Relaxed structures: CdCl2 on WSe2

In the stack, the two sheets are strained by up to about 3% to share a cell.

The stack (Cd3Cl6Se8W4), relaxed in r2SCAN+rVV10:
21
Lattice="6.6201 0 0 -3.31 5.7331 0 0 0 23.664" pbc="T T F"
Se 0 1.911 7.002
Se 3.31 1.911 7.002
Se -1.655 4.778 7.001
Se 1.655 4.777 7.001
W 0 0 8.667
W 3.311 0 8.667
W -1.655 2.867 8.667
W 1.655 2.866 8.667
Se -0.002 1.911 10.333
Se 3.311 1.911 10.335
Se -1.654 4.781 10.328
Se 1.655 4.774 10.331
Cl 4.723 0.172 13.76
Cl 1.415 2.081 13.759
Cl -1.898 3.989 13.763
Cd 0.31 0.171 15.213
Cd 3.62 2.081 15.212
Cd 0.31 3.992 15.213
Cl 2.517 0.17 16.665
Cl -0.793 2.081 16.665
Cl 2.517 3.992 16.665
